Relaxed structures: Im-3m K(110) on Fd-3m LaMg2(110)

8 cells of K(110) on 3 of LaMg2(110), with [001] along [1-1-2]; the film is strained by +1.1% and +1.1% in the plane and −0.6% along its normal. The learned potential PET-MAD placed the film on the substrate, for up to three pairs of terminations. DFT then relaxed up to 6 Å on each side of the interface, with the rest of the substrate held and the rest of the film rigid, and the same atoms of each slab alone.

The interface (K32La24Mg48), relaxed in r2SCAN+rVV10:
104
Lattice="6.1934 8.7588 0 -12.3869 8.7588 0 0 0 38.4" pbc="T T F"
Mg -4.647 5.476 7.18
Mg -1.554 5.47 7.178
Mg 1.547 5.476 7.18
Mg -7.747 14.229 7.178
Mg -4.647 14.235 7.18
Mg -1.554 14.229 7.178
La -3.093 2.269 7.283
La -6.198 8.668 7.288
La -0.005 8.668 7.288
La -9.287 11.028 7.283
La -3.093 11.028 7.283
La -6.198 17.427 7.288
Mg 0.001 3.209 8.506
Mg -9.289 7.732 8.511
Mg -3.096 7.732 8.511
Mg 3.098 7.732 8.511
Mg -6.193 11.968 8.506
Mg 0.001 11.968 8.506
La -3.101 4.299 10.026
La -6.197 6.649 10.022
La -0.003 6.649 10.022
La -9.294 13.058 10.026
La -3.101 13.058 10.026
La -6.197 15.408 10.022
Mg -1.545 1.092 10.144
Mg -10.838 9.856 10.144
Mg -7.739 9.851 10.144
Mg -4.644 9.856 10.144
Mg -1.545 9.851 10.144
Mg 1.549 9.856 10.144
Mg 0 3.285 11.613
Mg -9.29 7.664 11.613
Mg -3.097 7.664 11.613
Mg 3.097 7.664 11.613
Mg -6.193 12.043 11.613
Mg 0 12.043 11.613
Mg -7.742 5.475 13.124
Mg -4.647 5.47 13.123
Mg -1.559 5.464 13.129
Mg 1.546 5.475 13.102
Mg -7.732 14.244 13.127
Mg -4.644 14.239 13.123
La -0.018 0.048 13.205
La -6.2 8.811 13.197
La -0.008 8.79 13.181
La -9.28 10.917 13.18
La -3.088 10.896 13.195
La 3.114 10.899 13.204
Mg -0.007 3.287 14.717
Mg -3.118 7.643 14.711
Mg -9.294 7.668 14.695
Mg 3.1 7.659 14.719
Mg 0.005 12.039 14.693
Mg -6.17 12.064 14.707
La 3.091 4.418 16.131
La 0.002 6.524 16.149
La -3.108 4.409 16.238
La -6.201 6.52 16.191
La -3.089 13.187 16.189
La -6.18 15.299 16.238
Mg -1.549 9.81 16.268
Mg 1.534 9.826 16.282
Mg -10.824 9.875 16.279
Mg -7.741 9.896 16.268
Mg -4.643 9.854 16.343
Mg 4.644 9.849 16.361
Mg 0.028 3.471 17.748
Mg -9.24 7.549 17.68
Mg -3.163 7.466 17.72
Mg -6.133 12.241 17.711
Mg -0.046 12.158 17.674
Mg 3.071 7.458 17.753
K -11.942 9.154 19.844
K 2.657 10.532 19.844
K -6.776 9.382 19.89
K -2.42 10.287 19.921
K -8.857 13.338 20.126
K -0.48 6.275 20.161
K -5.321 5.669 20.346
K -3.972 14 20.331
K 5.314 7.57 23.822
K 2.074 3.212 23.942
K -2.356 3.384 23.855
K -8.561 7.726 23.852
K -3.774 7.796 23.896
K 0.876 7.844 23.933
K -5.634 11.941 23.884
K -0.863 12.082 23.898
K 0.719 1.117 27.665
K -5.475 5.496 27.665
K -0.83 5.496 27.665
K 3.815 5.496 27.665
K -7.023 9.876 27.665
K -2.378 9.876 27.665
K 2.267 9.876 27.665
K -3.926 14.255 27.665
K -2.377 3.305 31.386
K 2.268 3.305 31.386
K -8.57 7.685 31.386
K -3.925 7.685 31.386
K 0.72 7.685 31.386
K 5.365 7.685 31.386
K -5.474 12.064 31.386
K -0.829 12.064 31.386

The strained slab of Im-3m K(110) alone (K32), relaxed in r2SCAN+rVV10:
32
Lattice="6.1934 8.7588 0 -12.3869 8.7588 0 0 0 25.6" pbc="T T F"
K -5.249 5.329 7.239
K -0.606 5.34 7.234
K -2.145 9.716 7.248
K 2.508 9.703 7.237
K -11.433 9.721 7.254
K -6.77 9.69 7.265
K -8.338 14.072 7.252
K -3.685 14.101 7.251
K -2.402 3.323 10.948
K 0.697 7.696 10.944
K 5.337 7.705 10.949
K -0.854 12.082 10.949
K 2.247 3.322 10.959
K -8.602 7.704 10.966
K -3.961 7.702 10.954
K -5.503 12.093 10.955
K 0.709 1.104 14.645
K -5.484 5.484 14.645
K -0.839 5.484 14.645
K 3.806 5.484 14.645
K -7.033 9.863 14.645
K -2.388 9.863 14.645
K 2.257 9.863 14.645
K -3.936 14.243 14.645
K -2.386 3.293 18.366
K 2.259 3.293 18.366
K -8.58 7.672 18.366
K -3.935 7.672 18.366
K 0.71 7.672 18.366
K 5.355 7.672 18.366
K -5.483 12.052 18.366
K -0.838 12.051 18.366

The interface (K32La24Mg48), relaxed in r2SCAN+rVV10:
104
Lattice="6.1934 8.7588 0 -12.3869 8.7588 0 0 0 38.4" pbc="T T F"
Mg -0.002 3.549 6.755
Mg -6.196 12.308 6.755
Mg -0.003 12.308 6.755
Mg -1.55 1.201 8.196
La -3.102 4.404 8.217
La 3.091 4.404 8.217
Mg -10.851 9.957 8.194
Mg -7.743 9.96 8.196
Mg -4.658 9.957 8.194
Mg -1.55 9.96 8.196
Mg 1.536 9.957 8.194
La -3.102 13.163 8.217
La -6.19 6.64 8.305
La 0.004 6.64 8.305
La -6.19 15.399 8.305
Mg -9.289 7.663 9.591
Mg -3.096 7.663 9.591
Mg 3.097 7.663 9.591
Mg -0.001 3.361 9.725
Mg -6.195 12.12 9.725
Mg -0.001 12.12 9.725
La -6.197 8.706 11.127
La -0.003 8.706 11.127
La -6.197 17.465 11.127
La -3.101 2.219 11.217
Mg -7.748 5.498 11.238
Mg -4.635 5.491 11.239
Mg -1.555 5.498 11.238
Mg 1.558 5.491 11.239
La -9.295 10.977 11.217
La -3.101 10.977 11.217
Mg -7.748 14.257 11.238
Mg -4.635 14.25 11.239
Mg 0 3.285 12.742
Mg -9.29 7.664 12.742
Mg -3.097 7.664 12.742
Mg 3.097 7.664 12.742
Mg -6.193 12.043 12.742
Mg 0 12.043 12.742
Mg -1.517 1.08 14.234
Mg -10.858 9.839 14.245
Mg -7.71 9.836 14.221
Mg 1.53 9.845 14.213
Mg -1.551 9.858 14.243
La -3.109 4.401 14.335
La 3.096 4.401 14.337
La 0.021 6.533 14.346
Mg -4.655 9.851 14.255
La -3.103 13.174 14.339
La -6.203 6.53 14.353
La -6.175 15.29 14.362
Mg -9.295 7.686 15.844
Mg -3.1 7.67 15.822
Mg 3.124 7.671 15.81
Mg 0.014 3.29 15.877
Mg -0.021 12.036 15.895
Mg -6.181 12.055 15.893
La 3.106 10.933 17.047
La -9.228 10.956 17.032
La -0.011 8.674 17.133
La -6.168 8.712 17.228
La -3.131 10.972 17.186
La -0.027 0.084 17.341
Mg 1.572 5.474 17.449
Mg -7.747 5.52 17.478
Mg -4.606 5.461 17.465
Mg -1.548 5.46 17.459
Mg -7.767 14.296 17.494
Mg -4.657 14.334 17.5
Mg 2.988 8.03 18.843
Mg -2.972 7.988 18.868
Mg -9.24 8.064 18.927
K -0.062 11.247 20.09
K -6.41 11.448 20.186
K 1.697 2.759 20.564
K -2.352 3.084 20.709
K 0.07 6.81 20.843
K -5.703 6.855 20.868
K -3.094 13.677 20.963
K -6.645 15.843 20.979
K -3.029 9.437 23.432
K -7.89 9.088 24.042
K 1.761 9.234 24.166
K 3.05 4.842 24.33
K 0.055 0.719 24.495
K -6.237 4.613 24.566
K -1.685 5.059 24.581
K -4.833 13.56 24.735
K -3.006 2.573 28.156
K 1.639 2.573 28.156
K -9.2 6.952 28.156
K -4.554 6.952 28.156
K 0.091 6.952 28.156
K 4.736 6.952 28.156
K -6.103 11.331 28.156
K -1.458 11.331 28.156
K 0.092 0.382 31.877
K -6.102 4.761 31.877
K -1.456 4.761 31.877
K 3.189 4.761 31.877
K -7.65 9.14 31.877
K -3.005 9.14 31.877
K 1.64 9.14 31.877
K -4.553 13.52 31.877

The interface (K32La24Mg48), relaxed in r2SCAN+rVV10:
104
Lattice="6.1934 8.7588 0 -12.3869 8.7588 0 0 0 38.4" pbc="T T F"
Mg -0.003 3.425 6.877
Mg -9.288 7.51 6.873
Mg -3.094 7.51 6.873
Mg 3.099 7.51 6.873
Mg -6.197 12.184 6.877
Mg -0.003 12.184 6.877
Mg -10.844 9.845 8.322
Mg -4.651 9.845 8.322
Mg 1.542 9.845 8.322
Mg -7.747 9.851 8.327
Mg -1.553 9.851 8.327
Mg 4.64 9.851 8.327
La -3.107 4.386 8.356
La 3.087 4.386 8.356
La -6.187 6.554 8.355
La 0.006 6.554 8.355
La -3.107 13.145 8.356
La -6.187 15.313 8.355
Mg 0 3.299 9.872
Mg -9.29 7.641 9.868
Mg -3.097 7.641 9.868
Mg 3.097 7.641 9.868
Mg -6.194 12.057 9.872
Mg 0 12.057 9.872
La -3.095 2.196 11.379
Mg -7.742 5.475 11.403
Mg -4.643 5.472 11.403
Mg -1.548 5.475 11.403
Mg 1.55 5.472 11.403
La -6.199 8.752 11.384
La -0.006 8.752 11.384
La 6.188 8.752 11.384
La -9.289 10.955 11.379
La -3.095 10.955 11.379
Mg -7.742 14.234 11.403
Mg -4.643 14.23 11.403
Mg -3.1 7.647 12.949
Mg -9.299 7.652 12.947
Mg 0.004 12.056 12.945
Mg -0.003 3.295 12.954
Mg 3.098 7.649 12.957
Mg -6.194 12.062 12.954
Mg 1.546 9.847 14.433
Mg -10.842 9.857 14.44
Mg -7.731 9.857 14.423
Mg -4.646 9.857 14.437
Mg -1.564 9.854 14.416
La -6.187 6.592 14.535
La 0.016 6.593 14.54
Mg 4.642 9.849 14.456
La -9.306 13.11 14.55
La -3.11 13.121 14.534
La -3.09 4.35 14.564
La -6.206 15.352 14.574
Mg -0.005 3.254 16.095
Mg -9.29 7.709 16.067
Mg -3.122 7.68 16.067
Mg 3.09 7.685 16.106
Mg -6.171 12.033 16.084
Mg -0.003 11.999 16.058
La -6.196 8.685 17.305
La -0.093 8.694 17.255
La 3.051 10.935 17.334
La -9.212 11.007 17.266
La -3.077 11.021 17.307
La -12.362 8.778 17.351
Mg -7.74 5.473 17.495
Mg -4.646 5.423 17.598
Mg -1.542 5.456 17.599
Mg 1.536 5.457 17.584
Mg -7.761 14.251 17.647
Mg -4.643 14.297 17.614
K -8.84 7.647 20.332
K -3.32 7.73 20.306
K -5.833 11.934 20.315
K -0.308 12.064 20.316
K 1.368 7.673 20.687
K -1.922 3.426 20.788
K 2.108 3.362 20.797
K -6.989 16.202 20.894
K -5.273 5.52 24.132
K -6.858 9.762 24.115
K -2.17 9.889 24.101
K -3.759 14.12 24.143
K 2.472 9.897 24.333
K -0.625 5.566 24.408
K -11.487 9.789 24.358
K -8.405 14.123 24.466
K -2.155 3.238 28.047
K -8.349 7.617 28.047
K -3.703 7.617 28.047
K 0.942 7.617 28.047
K -9.897 11.997 28.047
K -5.252 11.997 28.047
K -0.607 11.997 28.047
K -6.8 16.376 28.047
K -5.251 5.426 31.768
K -0.605 5.426 31.768
K -11.444 9.806 31.768
K -6.799 9.806 31.768
K -2.154 9.806 31.768
K 2.491 9.806 31.768
K -8.347 14.185 31.768
K -3.702 14.185 31.768
